Relaxed structures from a DFT study of a Si dangling bond (backed by two Si and one O) near the interface of Al2O3 on Si(001)

They can include metastable forms and reference structures, such as a clean host or a free molecule. Learned potentials proposed many of the starting structures, and made any amorphous part.

A reaction's end (Al54H5O93Si104, net moment 1 μB), relaxed in r2SCAN:
256
Lattice="10.8885 0 0 0 10.8885 0 0.0498 0.3116 31.9149" pbc="T T T"
O 1.442 4.245 0.031
O 4.024 7.095 0.101
Si 8.359 2.585 0.539
Si 0.229 5.298 0.52
Si 5.097 5.924 0.524
Si 5.995 10.434 0.485
Si 7.726 8.765 0.631
Si 10.687 0.446 0.671
Si 2.554 3.19 0.69
Si 3.033 8.258 0.709
Si 6.858 1.341 1.833
Si 1.374 6.964 1.802
Si 6.795 6.976 1.834
Si 9.556 4.168 1.868
Si 9.485 9.699 1.872
Si 1.421 1.552 1.952
Si 4.097 4.343 1.974
Si 4.304 9.681 1.994
Si 5.507 2.841 3.146
Si 2.833 0.157 3.228
Si 8.196 5.592 3.157
Si 0.025 8.317 3.167
Si 8.198 0.138 3.34
Si 10.886 2.858 3.316
Si 2.701 5.661 3.305
Si 5.534 8.27 3.368
Si 6.849 4.217 4.54
Si 1.409 9.674 4.546
Si 4.148 1.538 4.594
Si 1.376 4.248 4.638
Si 9.55 6.959 4.557
Si 9.558 1.501 4.678
Si 4.099 6.959 4.67
Si 6.874 9.643 4.702
Si 5.486 5.56 5.947
Si 0.064 0.125 5.961
Si 5.482 0.158 5.985
Si 2.763 2.875 5.963
Si 8.186 2.889 5.976
Si 0.013 5.614 5.968
Si 2.74 8.337 5.978
Si 8.239 8.284 6.01
Si 1.407 1.497 7.33
Si 4.128 4.222 7.323
Si 9.553 4.244 7.337
Si 6.842 6.92 7.334
Si 1.391 6.964 7.339
Si 4.106 9.682 7.341
Si 9.602 9.666 7.34
Si 6.843 1.518 7.352
Si 2.749 0.138 8.709
Si 8.229 0.142 8.688
Si 0.028 2.86 8.683
Si 5.471 2.877 8.7
Si 2.772 5.588 8.677
Si 8.203 5.586 8.714
Si 0.049 8.321 8.713
Si 5.478 8.302 8.684
Si 4.117 1.501 10.043
Si 1.4 4.225 10.029
Si 6.861 9.662 10.039
Si 9.565 1.503 10.084
Si 6.842 4.223 10.068
Si 4.131 6.933 10.064
Si 9.562 6.975 10.057
Si 1.393 9.669 10.094
Si 5.515 0.163 11.376
Si 2.741 2.843 11.388
Si 8.17 2.852 11.441
Si 0.045 5.606 11.373
Si 5.528 5.603 11.444
Si 2.761 8.284 11.421
Si 8.198 8.31 11.442
Si 0.022 0.134 11.47
Si 4.158 4.169 12.702
Si 9.534 4.285 12.71
Si 4.182 9.661 12.689
Si 1.398 1.51 12.806
Si 6.822 1.48 12.842
Si 1.387 6.923 12.788
Si 9.513 9.675 12.846
Si 6.89 6.953 12.865
Si 2.825 5.508 14.026
Si 10.835 2.932 14.053
Si 5.514 8.387 14.139
Si 2.846 10.975 14.057
Si 5.439 2.853 14.182
Si 8.261 5.561 14.236
Si 10.873 8.268 14.156
Si 8.141 0.138 14.272
Si 4.142 6.93 15.329
Si 1.428 4.184 15.364
Si 1.425 9.66 15.365
Si 9.492 1.645 15.514
Si 4.082 1.45 15.559
Si 6.824 4.184 15.555
Si 9.593 6.945 15.675
Si 6.761 9.678 15.721
Si 0.442 0.586 16.415
Si 2.133 2.27 16.562
Si 2.649 8.132 16.634
Si 5.723 5.888 16.703
Si 0.499 5.804 16.752
Si 7.96 2.711 17.042
Si 7.997 8.126 17.03
Si 5.587 0.423 17.1
O 1.547 7.015 17.192
O 6.891 6.912 17.297
O 6.97 1.367 17.515
H 4.613 2.942 17.694
H 0.12 0.309 17.844
O 3.571 8.746 17.798
H 4.966 3.439 18.125
O 2.155 2.359 18.224
O 0.384 5.035 18.193
O 8.533 8.783 18.399
O 8.311 3.346 18.464
O 5.189 0.371 18.74
Al 1.027 3.643 19.238
Al 1.6 0.87 19.282
O 1.498 10.046 19.278
Al 7.012 0.903 19.413
Al 3.737 8.286 19.452
O 8.775 0.63 19.61
O 2.468 4.687 19.569
O 5.457 7.672 19.568
O 0.331 2.065 19.691
O 5.354 4.79 19.736
Al 1.152 6.071 19.726
O 7.922 5.627 19.847
Al 8.649 9.657 19.94
Al 6.261 6.194 19.994
O 2.253 7.489 19.999
Al 7.676 3.79 20.131
O 10.69 7.235 20.076
O 6.579 2.34 20.288
O 6.911 10.187 20.336
Al 4.42 0.215 20.418
Al 0.861 8.8 20.352
O 2.882 1.071 20.504
Al 3.881 4.469 20.542
Al 9.828 1.607 20.638
O 0.254 4.712 20.564
Al 9.129 6.645 20.694
O 4.276 9.409 20.716
O 10.177 9.655 20.808
Al 6.027 8.726 20.974
O 8.091 8.124 21.082
O 9.079 3.147 21.164
O 4.134 3.073 21.593
O 6.101 6.651 21.753
O 5.228 0.761 21.907
Al 2.81 1.947 22.044
Al 5.849 2.531 22.039
O 6.927 4.088 22.027
O 3.402 5.528 21.982
O 10.614 0.951 22.055
Al 10.448 4.457 22.145
O 1.386 9.231 22.11
O 9.084 5.707 22.225
O 1.518 3.155 22.356
Al 10.652 10.053 22.52
Al 4.654 6.489 22.73
O 6.225 9.158 22.738
O 7.368 1.695 22.882
Al 8.214 8.467 22.884
Al 6.674 10.955 22.893
Al 8.327 3.143 22.963
Al 2.178 4.677 22.964
O 0.723 5.633 23.05
Al 7.226 5.599 23.08
O 10.002 8.324 23.179
O 8.361 10.242 23.247
O 2.18 0.937 23.326
O 3.99 7.98 23.262
O 10.071 3.195 23.449
Al 2.437 8.787 23.405
Al 0.431 1.834 23.513
O 5.291 2.754 23.945
Al 10.91 7.015 23.949
O 7.655 7.168 23.947
O 5.491 5.589 23.961
O 7.946 4.368 24.296
Al 4.99 9.202 24.269
O 10.765 10.831 24.25
O 2.996 4.149 24.41
O 5.745 10.854 24.489
O 1.473 7.863 24.574
Al 4.757 4.228 24.692
O 3.215 9.793 24.701
Al 9.144 10.502 24.835
Al 2.156 0.466 25.078
Al 5.082 1.448 25.074
O 1.044 2.081 25.295
O 10.252 6.175 25.352
Al 8.87 5.076 25.582
Al 7.402 7.695 25.637
O 5.715 8.311 25.64
O 3.455 1.601 25.693
O 8.556 9.064 25.694
Al 2.321 3.186 25.844
O 8.566 0.63 26.18
Al 2.003 8.455 26.2
O 7.72 6.112 26.434
O 1.451 10.238 26.431
O 5.884 2.041 26.548
O 4.493 4.362 26.471
O 1.851 4.935 26.532
O 9.87 4.237 26.802
O 3.474 7.455 26.752
Al 0.282 5.758 26.907
Al 3.391 5.721 27.053
Al 7.359 1.389 27.168
O 0.802 7.535 27.178
Al 5.19 8.127 27.411
Al 8.231 9.768 27.358
O 2.735 2.913 27.728
Al 4.728 2.88 27.663
O 7.254 8.303 27.675
Al 0.415 10.876 27.735
Al 9.677 2.992 27.987
O 9.942 9.737 27.95
O 7.965 2.663 28.171
Al 7.617 6.601 28.163
O 7.052 10.904 28.205
O 10.621 1.533 28.327
O 5.657 6.557 28.255
O 4.682 9.441 28.372
O 9.44 6.897 28.52
Al 10.643 8.145 28.478
O 0.518 5.237 28.672
O 4.433 1.368 28.76
O 3.317 5.296 28.836
Al 2.704 1.556 28.939
O 5.602 3.791 28.943
Al 1.91 4.207 28.873
O 1.802 10.953 28.927
Al 5.454 10.768 29.111
O 7.96 5.237 29.287
Al 5.003 5.414 29.407
Al 7.282 3.65 29.523
Al 9.814 5.42 29.611
O 9.907 3.526 29.677
O 1.647 2.704 29.889
O 0.567 8.592 29.881
Al 10.851 2.086 30.174
Al 1.404 9.953 30.369
O 5.7 10.928 30.831
O 0.392 0.439 31.023
O 5.523 5.562 31.027
O 7.53 3.169 31.145
O 10.292 6.024 31.161
H 8.193 8.697 31.16
H 3.42 2.875 31.527
O 2.622 9.625 31.497
O 9.779 1.992 31.874

A reaction's end (Al54H5O93Si104, net moment 1 μB), relaxed in r2SCAN:
256
Lattice="10.8885 0 0 0 10.8885 0 0.0498 0.3116 31.9149" pbc="T T T"
O 1.451 4.254 0.026
O 4.035 7.104 0.099
Si 8.369 2.59 0.54
Si 0.237 5.306 0.516
Si 5.106 5.932 0.523
Si 6.004 10.44 0.484
Si 7.735 8.773 0.629
Si 10.696 0.449 0.672
Si 2.563 3.2 0.685
Si 3.042 8.266 0.705
Si 6.865 1.349 1.831
Si 1.381 6.974 1.796
Si 6.804 6.985 1.831
Si 1.431 1.561 1.948
Si 9.565 4.177 1.866
Si 9.492 9.707 1.873
Si 4.104 4.353 1.972
Si 4.311 9.691 1.991
Si 5.515 2.852 3.142
Si 2.842 0.168 3.225
Si 8.205 5.602 3.154
Si 0.034 8.326 3.163
Si 8.206 0.148 3.338
Si 0.008 2.868 3.313
Si 2.707 5.673 3.3
Si 5.542 8.281 3.365
Si 6.856 4.229 4.535
Si 1.417 9.686 4.541
Si 4.156 1.551 4.59
Si 1.385 4.262 4.634
Si 9.558 6.97 4.554
Si 9.565 1.513 4.673
Si 4.104 6.971 4.664
Si 6.881 9.655 4.699
Si 5.49 5.573 5.939
Si 0.071 0.137 5.955
Si 5.491 0.173 5.982
Si 2.773 2.89 5.958
Si 8.194 2.903 5.971
Si 0.022 5.627 5.965
Si 8.247 8.297 6.006
Si 2.748 8.351 5.972
Si 1.412 1.515 7.319
Si 6.853 1.532 7.348
Si 4.138 4.237 7.32
Si 9.56 4.259 7.331
Si 6.845 6.935 7.325
Si 1.399 6.98 7.334
Si 4.112 9.699 7.334
Si 9.609 9.68 7.337
Si 2.757 0.161 8.696
Si 8.237 0.158 8.687
Si 0.032 2.872 8.677
Si 5.488 2.897 8.698
Si 2.779 5.602 8.671
Si 8.207 5.603 8.701
Si 0.058 8.338 8.709
Si 5.484 8.319 8.675
Si 4.123 1.524 10.029
Si 1.402 4.239 10.019
Si 9.56 6.993 10.043
Si 6.865 9.679 10.033
Si 9.572 1.518 10.086
Si 6.866 4.24 10.07
Si 4.139 6.949 10.054
Si 1.399 9.7 10.083
Si 5.519 0.189 11.362
Si 2.747 2.862 11.377
Si 0.033 5.615 11.353
Si 5.543 5.623 11.431
Si 2.766 8.311 11.397
Si 8.208 8.333 11.435
Si 0.031 0.156 11.476
Si 8.193 2.869 11.457
Si 4.162 4.195 12.679
Si 9.575 4.292 12.742
Si 1.363 6.957 12.733
Si 4.189 9.684 12.668
Si 1.421 1.527 12.81
Si 6.819 1.501 12.839
Si 9.516 9.698 12.849
Si 6.906 6.971 12.854
Si 2.821 5.58 13.941
Si 10.906 2.949 14.1
Si 10.863 8.267 14.147
Si 5.535 8.43 14.108
Si 2.847 10.973 14.051
Si 5.423 2.873 14.173
Si 8.267 5.567 14.232
Si 8.151 0.174 14.273
Si 4.138 6.986 15.254
Si 1.418 9.657 15.352
Si 9.508 1.675 15.528
Si 6.811 4.198 15.543
Si 1.621 4.258 15.461
Si 4.078 1.448 15.551
Si 9.592 6.939 15.681
Si 6.776 9.697 15.717
Si 0.371 0.5 16.467
H 2.811 4.359 16.493
Si 2.104 2.129 16.584
Si 5.675 5.916 16.645
Si 2.66 8.146 16.622
Si 0.523 5.826 16.76
Si 7.947 2.734 17.045
Si 7.975 8.107 17.024
Si 5.585 0.431 17.095
O 1.546 7.056 17.201
O 6.846 6.917 17.277
O 6.957 1.389 17.512
H 4.891 5.392 17.778
O 3.596 8.734 17.789
H 10.891 11.059 17.869
O 2.192 2.328 18.227
O 0.423 5.039 18.198
O 8.517 8.753 18.398
O 8.281 3.354 18.476
O 5.185 0.378 18.734
Al 1.057 3.629 19.237
Al 1.614 0.85 19.301
O 1.511 10.027 19.277
Al 7.016 0.89 19.409
Al 3.738 8.274 19.447
O 8.777 0.615 19.602
O 2.505 4.662 19.581
O 5.441 7.628 19.582
O 0.335 2.051 19.665
Al 1.169 6.051 19.74
O 5.431 4.699 19.822
O 7.926 5.624 19.853
Al 8.646 9.64 19.933
Al 6.262 6.166 20.016
O 2.26 7.474 20
Al 7.624 3.787 20.144
O 10.7 7.21 20.088
O 6.58 2.299 20.317
O 6.904 10.167 20.319
Al 4.438 0.205 20.424
Al 0.865 8.781 20.351
O 2.893 1.051 20.518
Al 9.827 1.609 20.623
Al 3.911 4.428 20.563
O 0.285 4.681 20.569
Al 9.128 6.638 20.697
O 4.286 9.397 20.706
O 10.179 9.635 20.796
Al 6.03 8.706 20.975
O 8.089 8.116 21.085
O 9.071 3.141 21.158
O 4.14 3.041 21.625
O 6.109 6.636 21.77
O 5.23 0.734 21.929
O 10.624 0.938 22.033
O 6.933 4.065 22.05
O 3.414 5.502 21.989
Al 2.82 1.916 22.064
Al 5.855 2.505 22.065
Al 10.444 4.44 22.139
O 1.387 9.218 22.106
O 9.091 5.697 22.227
O 1.529 3.122 22.371
Al 10.65 10.042 22.509
Al 4.658 6.473 22.74
O 6.226 9.142 22.741
O 7.374 1.675 22.905
Al 8.217 8.451 22.887
Al 6.676 10.936 22.908
Al 8.332 3.125 22.969
Al 2.182 4.652 22.966
O 0.727 5.612 23.049
Al 7.231 5.583 23.092
O 10.006 8.311 23.174
O 8.363 10.225 23.245
O 2.184 0.899 23.335
O 3.99 7.968 23.259
O 10.076 3.175 23.442
Al 2.437 8.777 23.404
Al 0.432 1.811 23.509
Al 10.914 6.998 23.942
O 5.301 2.736 23.964
O 5.495 5.576 23.974
O 7.664 7.154 23.953
O 10.757 10.831 24.237
O 7.958 4.355 24.304
Al 4.991 9.183 24.274
O 3.002 4.134 24.416
O 5.747 10.833 24.503
O 1.474 7.849 24.569
Al 4.762 4.213 24.701
O 3.214 9.766 24.719
Al 9.143 10.495 24.833
Al 2.161 0.454 25.088
Al 5.088 1.43 25.089
O 1.049 2.066 25.294
O 10.258 6.167 25.351
Al 8.878 5.07 25.587
Al 7.408 7.686 25.642
O 5.719 8.293 25.642
O 3.459 1.585 25.701
O 8.561 9.057 25.695
Al 2.322 3.174 25.848
O 8.569 0.622 26.181
Al 2.011 8.449 26.192
O 7.727 6.104 26.44
O 1.445 10.231 26.429
O 4.5 4.353 26.478
O 1.856 4.926 26.535
O 5.888 2.029 26.56
O 9.88 4.233 26.805
O 3.479 7.446 26.753
Al 0.29 5.755 26.906
Al 3.396 5.712 27.055
Al 7.367 1.382 27.173
O 0.809 7.531 27.176
Al 5.193 8.119 27.412
Al 8.236 9.762 27.359
O 2.737 2.906 27.731
Al 4.733 2.874 27.671
O 7.259 8.297 27.675
Al 0.416 10.872 27.734
Al 9.682 2.989 27.989
O 9.946 9.732 27.953
O 7.971 2.66 28.173
Al 7.623 6.597 28.166
O 7.06 10.898 28.21
O 10.623 1.529 28.329
O 5.663 6.552 28.258
O 4.688 9.436 28.37
O 9.446 6.895 28.521
Al 10.652 8.141 28.477
O 0.525 5.236 28.674
O 4.436 1.363 28.766
O 3.323 5.29 28.839
Al 2.707 1.551 28.941
O 5.607 3.786 28.949
Al 1.914 4.204 28.875
O 1.804 10.949 28.924
Al 5.459 10.764 29.111
O 7.967 5.234 29.289
Al 5.008 5.41 29.41
Al 7.289 3.647 29.524
Al 9.821 5.419 29.611
O 9.914 3.525 29.678
O 1.652 2.7 29.892
O 0.574 8.587 29.882
Al 10.855 2.083 30.175
Al 1.408 9.951 30.368
O 5.708 10.929 30.83
O 0.397 0.437 31.023
O 5.531 5.565 31.028
O 7.538 3.17 31.147
O 10.296 6.028 31.159
H 8.204 8.708 31.159
H 3.432 2.888 31.523
O 2.631 9.632 31.492
O 9.788 1.996 31.876

A reaction's end (Al54H5O93Si104, net moment 1 μB), relaxed in r2SCAN:
256
Lattice="10.8885 0 0 0 10.8885 0 0.0498 0.3116 31.9149" pbc="T T T"
O 1.448 4.255 0.024
O 4.03 7.104 0.098
Si 8.365 2.589 0.541
Si 0.234 5.306 0.516
Si 5.101 5.932 0.524
Si 6 10.441 0.485
Si 7.73 8.774 0.629
Si 10.691 0.448 0.674
Si 2.559 3.201 0.684
Si 3.039 8.266 0.706
Si 6.859 1.349 1.831
Si 1.377 6.974 1.795
Si 6.799 6.986 1.83
Si 1.426 1.562 1.946
Si 9.56 4.177 1.863
Si 9.486 9.707 1.874
Si 4.098 4.354 1.973
Si 4.307 9.692 1.991
Si 5.509 2.853 3.14
Si 2.836 0.17 3.221
Si 8.2 5.603 3.151
Si 0.029 8.326 3.162
Si 8.199 0.149 3.338
Si 10.89 2.869 3.31
Si 2.701 5.674 3.3
Si 5.537 8.282 3.363
Si 6.85 4.231 4.531
Si 1.411 9.689 4.538
Si 4.148 1.554 4.586
Si 1.375 4.263 4.631
Si 9.551 6.972 4.551
Si 9.559 1.515 4.67
Si 4.099 6.974 4.662
Si 6.874 9.657 4.697
Si 5.486 5.575 5.936
Si 0.064 0.14 5.951
Si 5.48 0.175 5.976
Si 2.763 2.892 5.954
Si 8.187 2.906 5.967
Si 0.014 5.629 5.961
Si 8.24 8.299 6.003
Si 2.742 8.354 5.968
Si 1.405 1.515 7.317
Si 6.84 1.538 7.338
Si 4.124 4.246 7.312
Si 9.552 4.262 7.328
Si 6.84 6.936 7.323
Si 1.39 6.985 7.328
Si 4.105 9.702 7.331
Si 9.601 9.685 7.33
Si 2.746 0.157 8.697
Si 8.223 0.162 8.673
Si 0.028 2.878 8.669
Si 5.469 2.902 8.683
Si 2.771 5.615 8.668
Si 8.201 5.606 8.703
Si 0.05 8.342 8.702
Si 5.478 8.321 8.669
Si 4.112 1.527 10.021
Si 1.398 4.25 10.01
Si 9.561 6.997 10.041
Si 6.861 9.678 10.023
Si 9.558 1.525 10.065
Si 6.837 4.247 10.055
Si 4.129 6.966 10.056
Si 1.388 9.692 10.086
Si 5.51 0.186 11.342
Si 2.739 2.871 11.366
Si 8.167 2.875 11.422
Si 0.041 5.627 11.355
Si 5.528 5.635 11.427
Si 2.755 8.316 11.422
Si 8.205 8.335 11.43
Si 10.896 0.153 11.454
Si 4.154 4.199 12.675
Si 9.522 4.317 12.692
Si 4.171 9.727 12.682
Si 6.826 1.481 12.804
Si 1.37 1.555 12.774
Si 1.378 6.94 12.775
Si 6.893 6.987 12.85
Si 9.515 9.694 12.848
Si 2.788 0.144 14.016
Si 10.811 2.957 14.036
Si 2.812 5.519 14.01
Si 5.484 2.894 14.109
Si 5.51 8.438 14.101
Si 8.277 5.6 14.226
Si 10.881 8.286 14.156
Si 8.127 0.152 14.265
Si 1.416 4.178 15.35
Si 4.149 6.969 15.258
Si 1.446 9.682 15.354
Si 9.48 1.662 15.5
Si 6.85 4.203 15.521
Si 9.6 6.967 15.681
Si 6.74 9.696 15.716
Si 4.263 1.892 15.876
Si 0.391 0.551 16.417
Si 2.054 2.233 16.556
Si 5.7 5.905 16.638
Si 2.676 8.139 16.611
Si 0.513 5.808 16.752
H 4.567 3.03 16.867
Si 7.969 8.122 17.028
Si 5.62 0.459 17.126
Si 7.965 2.722 17.054
O 1.572 7.019 17.149
O 6.86 6.914 17.278
O 7.035 1.345 17.546
H 0.063 0.273 17.843
H 4.915 5.377 17.768
O 3.592 8.724 17.794
O 2.129 2.339 18.216
O 0.428 5.044 18.2
O 8.509 8.769 18.402
O 8.302 3.362 18.475
O 5.22 0.373 18.763
Al 1.043 3.626 19.248
Al 1.6 0.853 19.298
O 1.495 10.031 19.273
Al 7.034 0.879 19.439
Al 3.747 8.265 19.45
O 8.792 0.607 19.633
O 2.495 4.657 19.591
O 5.452 7.628 19.585
O 0.336 2.052 19.709
Al 1.167 6.049 19.746
O 5.42 4.705 19.824
O 7.929 5.618 19.862
Al 6.265 6.161 20.023
O 2.26 7.472 19.994
Al 8.656 9.633 19.95
Al 7.644 3.782 20.149
O 10.701 7.212 20.089
O 6.594 2.304 20.323
Al 4.438 0.202 20.43
Al 0.868 8.782 20.355
O 6.921 10.162 20.354
O 2.893 1.052 20.508
Al 3.906 4.426 20.567
O 0.267 4.689 20.57
Al 9.83 1.6 20.655
Al 9.136 6.627 20.706
O 4.288 9.392 20.71
O 10.185 9.628 20.815
Al 6.034 8.7 20.986
O 8.099 8.104 21.094
O 9.078 3.139 21.176
O 4.138 3.037 21.628
O 6.11 6.636 21.775
O 5.234 0.733 21.929
O 3.414 5.501 21.994
O 10.62 0.929 22.063
Al 2.81 1.917 22.057
Al 5.857 2.504 22.067
O 6.935 4.064 22.057
Al 10.449 4.432 22.149
O 1.395 9.213 22.112
O 9.094 5.69 22.239
O 1.522 3.127 22.369
Al 10.658 10.032 22.526
Al 4.66 6.468 22.746
O 6.229 9.136 22.751
O 7.378 1.671 22.908
Al 8.223 8.445 22.894
Al 6.682 10.931 22.908
Al 8.332 3.123 22.981
Al 2.185 4.65 22.972
O 0.731 5.609 23.055
Al 7.233 5.579 23.099
O 10.011 8.305 23.185
O 2.183 0.907 23.338
O 3.994 7.963 23.267
O 8.368 10.219 23.255
Al 2.442 8.77 23.412
Al 0.432 1.81 23.525
O 10.077 3.172 23.459
O 5.303 2.734 23.966
O 5.496 5.572 23.98
Al 10.918 6.992 23.951
O 7.666 7.149 23.96
O 7.956 4.351 24.314
Al 4.996 9.181 24.278
O 10.768 10.814 24.258
O 3.003 4.127 24.42
O 5.752 10.831 24.505
O 1.479 7.843 24.578
Al 4.763 4.208 24.705
O 3.219 9.769 24.716
Al 9.148 10.486 24.843
Al 2.162 0.447 25.09
Al 5.088 1.426 25.089
O 1.049 2.06 25.305
O 10.26 6.162 25.358
Al 8.878 5.067 25.594
Al 7.408 7.681 25.648
O 5.72 8.291 25.649
O 3.46 1.582 25.704
O 8.561 9.05 25.705
Al 2.325 3.169 25.853
O 8.572 0.616 26.187
Al 2.01 8.442 26.203
O 7.726 6.101 26.446
O 1.453 10.223 26.438
O 4.499 4.347 26.483
O 1.857 4.922 26.539
O 5.888 2.025 26.562
O 9.88 4.229 26.811
O 3.479 7.442 26.759
Al 0.29 5.749 26.913
Al 3.397 5.707 27.06
Al 7.366 1.377 27.175
O 0.809 7.525 27.184
Al 5.193 8.115 27.418
Al 8.236 9.756 27.367
O 2.736 2.902 27.736
Al 4.732 2.868 27.673
O 7.257 8.294 27.686
Al 0.417 10.867 27.737
Al 9.682 2.983 27.992
O 9.947 9.727 27.96
O 7.97 2.655 28.174
Al 7.621 6.593 28.172
O 7.059 10.894 28.213
O 10.623 1.524 28.332
O 5.661 6.546 28.261
O 4.686 9.431 28.376
O 9.445 6.89 28.525
Al 10.651 8.135 28.484
O 0.525 5.23 28.68
O 4.435 1.358 28.767
O 3.322 5.285 28.844
Al 2.706 1.546 28.946
Al 1.914 4.198 28.881
O 1.802 10.945 28.93
O 5.606 3.781 28.952
Al 5.458 10.76 29.113
O 7.965 5.229 29.293
Al 5.007 5.404 29.413
Al 7.288 3.642 29.525
Al 9.818 5.413 29.613
O 9.912 3.52 29.681
O 1.65 2.694 29.897
O 0.572 8.581 29.89
Al 10.853 2.078 30.177
Al 1.404 9.947 30.372
O 5.705 10.928 30.832
O 0.39 0.432 31.026
O 5.528 5.562 31.031
O 7.533 3.165 31.147
O 10.291 6.027 31.16
H 8.199 8.709 31.158
H 3.431 2.89 31.523
O 2.629 9.634 31.495
O 9.783 1.994 31.878
